Relaxed structures: YNi3Zn2

In YNi3Zn2, one Y atom in 6 was replaced by Ti, La or Hf. All runs used one cell of 36 atoms, in which the atoms and the lattice relaxed.

YNi3Zn2 (Cmmm), relaxed in PBEsol:
{"group": "Cmmm", "cell": {"a": 5.016, "b": 8.415, "c": 4.008}, "sites": [["Ni", "2c", 0, 0.5, 0.5], ["Ni", "4i", 0, 0.3387, 0], ["Y", "2a", 0, 0, 0], ["Zn", "4f", 0.25, 0.25, 0.5]]}

YNi3Zn2 (Cmmm), relaxed in r2SCAN+SOC:
{"group": "Cmmm", "cell": {"a": 5.042, "b": 8.484, "c": 4.021}, "sites": [["Ni", "2c", 0, 0.5, 0.5], ["Ni", "4i", 0, 0.3389, 0], ["Y", "2a", 0, 0, 0], ["Zn", "4f", 0.25, 0.25, 0.5]]}

YNi3Zn2 (Cmmm), relaxed in HSE06:
{"group": "Cmmm", "cell": {"a": 5.062, "b": 8.51, "c": 4.062}, "sites": [["Ni", "2c", 0, 0.5, 0.5], ["Ni", "4i", 0, 0.3346, 0], ["Y", "2a", 0, 0, 0], ["Zn", "4f", 0.25, 0.25, 0.5]]}

YNi3Zn2 (Cmmm), relaxed in HSE12s:
{"group": "Cmmm", "cell": {"a": 5.072, "b": 8.494, "c": 4.062}, "sites": [["Ni", "2c", 0, 0.5, 0.5], ["Ni", "4i", 0, 0.333, 0], ["Y", "2a", 0, 0, 0], ["Zn", "4f", 0.25, 0.25, 0.5]]}

Ti substituting for Y in YNi3Zn2 (Cmmm), 1 in 6, relaxed in r2SCAN:
{"group": "Cmmm", "cell": {"a": 8.409, "b": 14.971, "c": 8.054}, "sites": [["Ni", "4g", 0.1844, 0.5, 0], ["Ni", "4h", 0.1587, 0.5, 0.5], ["Ni", "4l", 0, 0.5, 0.2434], ["Ni", "8n", 0, 0.1672, 0.2515], ["Ni", "8p", 0.1547, 0.1579, 0], ["Ni", "8q", 0.1626, 0.1681, 0.5], ["Ti", "2a", 0, 0, 0], ["Y", "2d", 0, 0, 0.5], ["Y", "4i", 0, 0.3351, 0], ["Y", "4j", 0, 0.3334, 0.5], ["Zn", "8m", 0.25, 0.25, 0.2434], ["Zn", "16r", 0.2466, 0.0825, 0.2517]]}

Ti substituting for Y in YNi3Zn2 (Cmmm), 1 in 6, relaxed in PBEsol:
{"group": "Cmmm", "cell": {"a": 8.354, "b": 14.896, "c": 8.025}, "sites": [["Ni", "4g", 0.1833, 0.5, 0], ["Ni", "4h", 0.1586, 0.5, 0.5], ["Ni", "4l", 0, 0.5, 0.243], ["Ni", "8n", 0, 0.1668, 0.2516], ["Ni", "8p", 0.1552, 0.158, 0], ["Ni", "8q", 0.1629, 0.1684, 0.5], ["Ti", "2a", 0, 0, 0], ["Y", "2d", 0, 0, 0.5], ["Y", "4i", 0, 0.3348, 0], ["Y", "4j", 0, 0.3334, 0.5], ["Zn", "8m", 0.25, 0.25, 0.2432], ["Zn", "16r", 0.247, 0.0825, 0.252]]}

Ti substituting for Y in YNi3Zn2 (Cmmm), 1 in 6, relaxed in r2SCAN+SOC:
{"group": "Cmmm", "cell": {"a": 8.411, "b": 14.972, "c": 8.054}, "sites": [["Ni", "4g", 0.1844, 0.5, 0], ["Ni", "4h", 0.1587, 0.5, 0.5], ["Ni", "4l", 0, 0.5, 0.2433], ["Ni", "8n", 0, 0.1672, 0.2515], ["Ni", "8p", 0.1546, 0.1578, 0], ["Ni", "8q", 0.1626, 0.1681, 0.5], ["Ti", "2a", 0, 0, 0], ["Y", "2d", 0, 0, 0.5], ["Y", "4i", 0, 0.3351, 0], ["Y", "4j", 0, 0.3334, 0.5], ["Zn", "8m", 0.25, 0.25, 0.2434], ["Zn", "16r", 0.2466, 0.0825, 0.2518]]}

Ti substituting for Y in YNi3Zn2 (Cmmm), 1 in 6, relaxed in HSE06:
{"group": "Cmmm", "cell": {"a": 8.417, "b": 15.058, "c": 8.129}, "sites": [["Ni", "4g", 0.1902, 0.5, 0], ["Ni", "4h", 0.1634, 0.5, 0.5], ["Ni", "4l", 0, 0.5, 0.2429], ["Ni", "8n", 0, 0.1688, 0.2518], ["Ni", "8p", 0.1567, 0.1589, 0], ["Ni", "8q", 0.1662, 0.1679, 0.5], ["Ti", "2a", 0, 0, 0], ["Y", "2d", 0, 0, 0.5], ["Y", "4i", 0, 0.3365, 0], ["Y", "4j", 0, 0.3337, 0.5], ["Zn", "8m", 0.25, 0.25, 0.2434], ["Zn", "16r", 0.2451, 0.0824, 0.2512]]}

Ti substituting for Y in YNi3Zn2 (Cmmm), 1 in 6, relaxed in HSE12s:
{"group": "Cmmm", "cell": {"a": 8.388, "b": 15.098, "c": 8.133}, "sites": [["Ni", "4g", 0.1928, 0.5, 0], ["Ni", "4h", 0.1654, 0.5, 0.5], ["Ni", "4l", 0, 0.5, 0.2427], ["Ni", "8n", 0, 0.1696, 0.2518], ["Ni", "8p", 0.1575, 0.1596, 0], ["Ni", "8q", 0.1677, 0.1678, 0.5], ["Ti", "2a", 0, 0, 0], ["Y", "2d", 0, 0, 0.5], ["Y", "4i", 0, 0.3372, 0], ["Y", "4j", 0, 0.3338, 0.5], ["Zn", "8m", 0.25, 0.25, 0.2436], ["Zn", "16r", 0.2442, 0.0823, 0.2508]]}

La substituting for Y in YNi3Zn2 (Cmmm), 1 in 6, relaxed in r2SCAN:
{"group": "Cmmm", "cell": {"a": 8.508, "b": 15.195, "c": 8.061}, "sites": [["La", "2a", 0, 0, 0], ["Ni", "4g", 0.1598, 0.5, 0], ["Ni", "4h", 0.1613, 0.5, 0.5], ["Ni", "4l", 0, 0.5, 0.2505], ["Ni", "8n", 0, 0.1682, 0.2512], ["Ni", "8p", 0.1619, 0.1676, 0], ["Ni", "8q", 0.1608, 0.1666, 0.5], ["Y", "2d", 0, 0, 0.5], ["Y", "4i", 0, 0.3329, 0], ["Y", "4j", 0, 0.3329, 0.5], ["Zn", "8m", 0.25, 0.25, 0.2504], ["Zn", "16r", 0.2469, 0.4156, 0.2519]]}

La substituting for Y in YNi3Zn2 (Cmmm), 1 in 6, relaxed in PBEsol:
{"group": "Cmmm", "cell": {"a": 8.44, "b": 15.108, "c": 8.031}, "sites": [["La", "2a", 0, 0, 0], ["Ni", "4g", 0.1606, 0.5, 0], ["Ni", "4h", 0.1613, 0.5, 0.5], ["Ni", "4l", 0, 0.5, 0.2503], ["Ni", "8n", 0, 0.1679, 0.2511], ["Ni", "8p", 0.162, 0.1674, 0], ["Ni", "8q", 0.1611, 0.1667, 0.5], ["Y", "2d", 0, 0, 0.5], ["Y", "4i", 0, 0.333, 0], ["Y", "4j", 0, 0.3329, 0.5], ["Zn", "8m", 0.25, 0.25, 0.2502], ["Zn", "16r", 0.2472, 0.4157, 0.2518]]}

La substituting for Y in YNi3Zn2 (Cmmm), 1 in 6, relaxed in r2SCAN+SOC:
{"group": "Cmmm", "cell": {"a": 8.511, "b": 15.194, "c": 8.059}, "sites": [["La", "2a", 0, 0, 0], ["Ni", "4g", 0.1597, 0.5, 0], ["Ni", "4h", 0.1613, 0.5, 0.5], ["Ni", "4l", 0, 0.5, 0.2505], ["Ni", "8n", 0, 0.1682, 0.2512], ["Ni", "8p", 0.162, 0.1676, 0], ["Ni", "8q", 0.1608, 0.1666, 0.5], ["Y", "2d", 0, 0, 0.5], ["Y", "4i", 0, 0.3329, 0], ["Y", "4j", 0, 0.3329, 0.5], ["Zn", "8m", 0.25, 0.25, 0.2504], ["Zn", "16r", 0.2469, 0.4157, 0.2519]]}

La substituting for Y in YNi3Zn2 (Cmmm), 1 in 6, relaxed in HSE06:
{"group": "Cmmm", "cell": {"a": 8.527, "b": 15.253, "c": 8.146}, "sites": [["La", "2a", 0, 0, 0], ["Ni", "4g", 0.1636, 0.5, 0], ["Ni", "4h", 0.1657, 0.5, 0.5], ["Ni", "4l", 0, 0.5, 0.2507], ["Ni", "8n", 0, 0.1682, 0.2511], ["Ni", "8p", 0.1664, 0.1675, 0], ["Ni", "8q", 0.1654, 0.1666, 0.5], ["Y", "2d", 0, 0, 0.5], ["Y", "4i", 0, 0.3324, 0], ["Y", "4j", 0, 0.3328, 0.5], ["Zn", "8m", 0.25, 0.25, 0.2504], ["Zn", "16r", 0.247, 0.4158, 0.2517]]}

La substituting for Y in YNi3Zn2 (Cmmm), 1 in 6, relaxed in HSE12s:
{"group": "Cmmm", "cell": {"a": 8.513, "b": 15.285, "c": 8.148}, "sites": [["La", "2a", 0, 0, 0], ["Ni", "4g", 0.1643, 0.5, 0], ["Ni", "4h", 0.1674, 0.5, 0.5], ["Ni", "4l", 0, 0.5, 0.251], ["Ni", "8n", 0, 0.168, 0.2511], ["Ni", "8p", 0.1684, 0.1677, 0], ["Ni", "8q", 0.1673, 0.1667, 0.5], ["Y", "2d", 0, 0, 0.5], ["Y", "4i", 0, 0.3321, 0], ["Y", "4j", 0, 0.3327, 0.5], ["Zn", "8m", 0.25, 0.25, 0.2505], ["Zn", "16r", 0.2469, 0.4158, 0.2517]]}

Hf substituting for Y in YNi3Zn2 (Cmmm), 1 in 6, relaxed in r2SCAN:
{"group": "Cmmm", "cell": {"a": 8.441, "b": 14.996, "c": 8.051}, "sites": [["Hf", "2a", 0, 0, 0], ["Ni", "4g", 0.1764, 0.5, 0], ["Ni", "4h", 0.1588, 0.5, 0.5], ["Ni", "4l", 0, 0.5, 0.2456], ["Ni", "8n", 0, 0.1652, 0.2508], ["Ni", "8p", 0.1573, 0.1606, 0], ["Ni", "8q", 0.1623, 0.1679, 0.5], ["Y", "2d", 0, 0, 0.5], ["Y", "4i", 0, 0.3343, 0], ["Y", "4j", 0, 0.3334, 0.5], ["Zn", "8m", 0.25, 0.25, 0.2455], ["Zn", "16r", 0.248, 0.0826, 0.2514]]}

Hf substituting for Y in YNi3Zn2 (Cmmm), 1 in 6, relaxed in PBEsol:
{"group": "Cmmm", "cell": {"a": 8.383, "b": 14.924, "c": 8.022}, "sites": [["Hf", "2a", 0, 0, 0], ["Ni", "4g", 0.1758, 0.5, 0], ["Ni", "4h", 0.1589, 0.5, 0.5], ["Ni", "4l", 0, 0.5, 0.2455], ["Ni", "8n", 0, 0.1651, 0.2508], ["Ni", "8p", 0.1578, 0.1608, 0], ["Ni", "8q", 0.1625, 0.168, 0.5], ["Y", "2d", 0, 0, 0.5], ["Y", "4i", 0, 0.3341, 0], ["Y", "4j", 0, 0.3334, 0.5], ["Zn", "8m", 0.25, 0.25, 0.2455], ["Zn", "16r", 0.2483, 0.0827, 0.2516]]}

Hf substituting for Y in YNi3Zn2 (Cmmm), 1 in 6, relaxed in r2SCAN+SOC:
{"group": "Cmmm", "cell": {"a": 8.443, "b": 14.995, "c": 8.05}, "sites": [["Hf", "2a", 0, 0, 0], ["Ni", "4g", 0.1767, 0.5, 0], ["Ni", "4h", 0.1588, 0.5, 0.5], ["Ni", "4l", 0, 0.5, 0.2455], ["Ni", "8n", 0, 0.1652, 0.2508], ["Ni", "8p", 0.1573, 0.1605, 0], ["Ni", "8q", 0.1623, 0.1679, 0.5], ["Y", "2d", 0, 0, 0.5], ["Y", "4i", 0, 0.3343, 0], ["Y", "4j", 0, 0.3334, 0.5], ["Zn", "8m", 0.25, 0.25, 0.2455], ["Zn", "16r", 0.248, 0.0826, 0.2514]]}

Hf substituting for Y in YNi3Zn2 (Cmmm), 1 in 6, relaxed in HSE06:
{"group": "Cmmm", "cell": {"a": 8.464, "b": 15.065, "c": 8.126}, "sites": [["Hf", "2a", 0, 0, 0], ["Ni", "4g", 0.1802, 0.5, 0], ["Ni", "4h", 0.1632, 0.5, 0.5], ["Ni", "4l", 0, 0.5, 0.2454], ["Ni", "8n", 0, 0.1655, 0.2509], ["Ni", "8p", 0.1598, 0.1611, 0], ["Ni", "8q", 0.1665, 0.1678, 0.5], ["Y", "2d", 0, 0, 0.5], ["Y", "4i", 0, 0.3349, 0], ["Y", "4j", 0, 0.3335, 0.5], ["Zn", "8m", 0.25, 0.25, 0.2454], ["Zn", "16r", 0.2475, 0.0826, 0.2511]]}

Hf substituting for Y in YNi3Zn2 (Cmmm), 1 in 6, relaxed in HSE12s:
{"group": "Cmmm", "cell": {"a": 8.439, "b": 15.101, "c": 8.132}, "sites": [["Hf", "2a", 0, 0, 0], ["Ni", "4g", 0.1819, 0.5, 0], ["Ni", "4h", 0.165, 0.5, 0.5], ["Ni", "4l", 0, 0.5, 0.2453], ["Ni", "8n", 0, 0.166, 0.251], ["Ni", "8p", 0.1609, 0.1614, 0], ["Ni", "8q", 0.1683, 0.1677, 0.5], ["Y", "2d", 0, 0, 0.5], ["Y", "4i", 0, 0.3351, 0], ["Y", "4j", 0, 0.3336, 0.5], ["Zn", "8m", 0.25, 0.25, 0.2455], ["Zn", "16r", 0.247, 0.0826, 0.2508]]}
